Relaxed surfaces of Fe2VAl (Fm-3m)

Miller indices refer to the conventional cell with roughly a = 5.7 Å. A slab's termination, or an adsorbate's site, needn't be the most stable one. Unless it was free, the lattice is the bulk crystal's, which may come from another functional.

A (110) slab (7 Al, 14 Fe and 7 V atoms), relaxed in r2SCAN:
28
Lattice="4.0001 0 0 0 5.657 0 0 0 26.5603" pbc="T T F"
Al 0 2.828 7.115
V 0 0 7.376
Fe 2 1.436 7.374
Fe 2 4.221 7.374
V 2 2.828 9.23
Al 2 0 9.307
Fe 0 1.414 9.263
Fe 0 4.243 9.263
V 0 0 11.282
Fe 2 1.414 11.287
Al 0 2.828 11.277
Fe 2 4.243 11.287
Al 2 0 13.28
Fe 0 1.414 13.28
V 2 2.828 13.28
Fe 0 4.243 13.28
V 0 0 15.279
Fe 2 1.414 15.273
Al 0 2.828 15.283
Fe 2 4.243 15.273
Al 2 0 17.253
Fe 0 1.414 17.298
V 2 2.828 17.33
Fe 0 4.243 17.298
V 0 0 19.184
Fe 2 1.436 19.186
Fe 2 4.221 19.186
Al 0 2.828 19.445

A (111) slab (10 Al, 20 Fe and 10 V atoms), relaxed in r2SCAN with the first 18 atoms held:
40
Lattice="4.0001 0 0 0 6.9284 0 0 0 30.8903" pbc="T T F"
Fe 2 1.155 12.179
Fe 0 4.619 12.179
Al 0 0 12.996
Al 2 3.464 12.996
Fe 0 2.309 13.812
Fe 2 5.774 13.812
V 2 1.155 14.629
V 0 4.619 14.629
Fe 0 0 15.445
Fe 2 3.464 15.445
Al 0 2.309 16.262
Al 2 5.774 16.262
Fe 2 1.155 17.078
Fe 0 4.619 17.078
V 0 0 17.895
V 2 3.464 17.895
Fe 0 2.309 18.711
Fe 2 5.774 18.711
Fe 0 4.326 7.439
V 0 0.06 8.236
V 2 3.5 8.245
Fe 0 2.32 8.945
Fe 2 5.776 8.891
Al 2 1.168 9.625
Al 0 4.621 9.762
Fe 0 0.004 10.493
Fe 2 3.454 10.572
V 0 2.305 11.375
V 2 5.771 11.374
Al 2 1.155 19.539
Al 0 4.62 19.523
Fe 2 3.472 20.317
Fe 0 6.924 20.323
V 0 2.293 21.16
V 2 5.792 21.219
Fe 0 4.597 21.924
Fe 2 1.21 22.015
Al 0 6.835 22.803
Al 2 3.646 22.866
Fe 0 2.305 23.283

A (100) slab (6 Al, 12 Fe and 6 V atoms), relaxed in r2SCAN with the first 12 atoms held:
24
Lattice="4.0001 0 0 0 4.0001 0 0 0 30.1167" pbc="T T F"
Fe 2 0 11.523
Fe 0 2 11.523
V 0 0 12.937
Al 2 2 12.937
Fe 2 0 14.351
Fe 0 2 14.351
Al 0 0 15.765
V 2 2 15.765
Fe 2 0 17.18
Fe 0 2 17.18
V 0 0 18.594
Al 2 2 18.594
Al 2 2 7.188
V 0 0 7.378
Fe 2 0 8.657
Fe 0 2 8.657
Al 0 0 10.123
V 2 2 10.132
Fe 2 0 19.978
Fe 0 2 19.978
Al 0 0 21.383
V 2 2 21.483
Fe 2 0 22.696
Fe 0 2 22.696

A (210) slab (18 Al, 36 Fe and 18 V atoms), relaxed in r2SCAN:
72
Lattice="5.657 0 0 0 12.6494 0 0 0 25.9445" pbc="T T F"
Al 2.828 12.636 7.282
V 0 12.486 7.428
Fe 1.413 10.825 7.996
Fe 4.244 10.825 7.996
Fe 1.298 4.551 8.109
Fe 4.359 4.551 8.109
Al 0 2.536 8.419
Al 2.828 8.804 8.386
V 2.828 2.719 8.561
V 0 8.853 8.648
Fe 1.403 0.67 9.14
Fe 4.254 0.67 9.14
Fe 1.416 6.928 9.194
Fe 4.241 6.928 9.194
V 0 5.077 9.833
V 2.828 11.375 9.788
Al 2.828 5.082 9.873
Al 0 11.403 9.864
Fe 1.422 3.145 10.423
Fe 4.235 3.145 10.423
Fe 1.417 9.471 10.411
Fe 4.24 9.471 10.411
V 2.828 7.585 11.016
V 0 1.282 11.057
Al 2.828 1.257 11.064
Al 0 7.573 11.074
Fe 1.42 12.022 11.71
Fe 4.237 12.022 11.71
Fe 1.418 5.692 11.752
Fe 4.239 5.692 11.752
Al 0 3.791 12.348
V 2.828 3.797 12.35
V 0 10.105 12.341
Al 2.828 10.102 12.327
Fe 1.417 1.897 12.972
Fe 4.24 1.897 12.972
Fe 1.408 8.222 12.972
Fe 4.249 8.222 12.972
Al 0 0.004 13.597
V 0 6.339 13.603
Al 2.828 6.342 13.617
V 2.828 12.647 13.594
Fe 1.42 4.423 14.235
Fe 4.237 4.423 14.235
Fe 1.418 10.752 14.192
Fe 4.239 10.752 14.192
V 0 2.513 14.888
Al 2.828 2.538 14.881
Al 0 8.871 14.87
V 2.828 8.859 14.928
Fe 1.422 0.649 15.521
Fe 4.235 0.649 15.521
Fe 1.417 6.974 15.534
Fe 4.24 6.974 15.534
Al 0 5.042 16.081
V 0 11.367 16.112
Al 2.828 11.362 16.072
V 2.828 5.069 16.156
Fe 1.403 3.124 16.804
Fe 4.254 3.124 16.804
Fe 1.416 9.517 16.75
Fe 4.241 9.517 16.75
V 0 7.591 17.297
V 2.828 1.076 17.383
Al 0 1.258 17.526
Al 2.828 7.64 17.559
Fe 1.298 11.893 17.836
Fe 4.359 11.893 17.836
Fe 1.413 5.619 17.949
Fe 4.244 5.619 17.949
V 0 3.958 18.516
Al 2.828 3.808 18.663

A (331) slab (16 Al, 32 Fe and 16 V atoms), relaxed in r2SCAN:
64
Lattice="4.0001 0 0 0 17.436 0 0 0 24.9424" pbc="T T F"
V 0 17.269 7.478
Al 0 14.58 7.711
Fe 0 7.143 7.802
Fe 2 15.972 7.789
Al 2 5.83 7.858
Fe 0 4.537 8.319
Fe 2 13.375 8.352
V 2 3.186 8.663
V 0 11.997 8.676
Fe 0 1.827 8.934
Fe 2 10.58 8.982
Al 2 0.506 9.155
Al 0 9.19 9.163
Fe 2 7.799 9.521
Fe 0 16.514 9.526
V 0 6.443 9.811
V 2 15.124 9.879
Fe 2 5.006 10.207
Fe 0 13.767 10.197
Al 0 3.673 10.548
Al 2 12.392 10.557
Fe 2 2.285 10.84
Fe 0 11.025 10.842
V 2 9.613 11.131
V 0 0.911 11.17
Fe 0 8.279 11.491
Fe 2 16.989 11.491
Al 2 6.888 11.8
Al 0 15.603 11.832
Fe 0 5.502 12.154
Fe 2 14.237 12.157
V 2 4.144 12.462
V 0 12.833 12.48
Fe 0 2.74 12.785
Fe 2 11.475 12.789
Al 2 1.374 13.11
Al 0 10.09 13.142
Fe 2 8.698 13.452
Fe 0 17.424 13.452
V 0 7.364 13.811
V 2 16.066 13.772
Fe 2 5.953 14.1
Fe 0 14.692 14.103
Al 0 4.585 14.385
Al 2 13.304 14.394
Fe 2 3.21 14.745
Fe 0 11.971 14.736
V 0 1.853 15.064
V 2 10.534 15.132
Fe 2 0.464 15.416
Fe 0 9.179 15.421
Al 2 7.788 15.78
Al 0 16.471 15.787
Fe 0 6.397 15.96
Fe 2 15.15 16.009
V 2 4.98 16.267
V 0 13.791 16.279
Fe 0 3.602 16.59
Fe 2 12.441 16.623
Fe 2 9.834 17.14
Al 0 11.147 17.085
Fe 0 1.005 17.153
Al 2 2.397 17.231
V 2 17.145 17.465
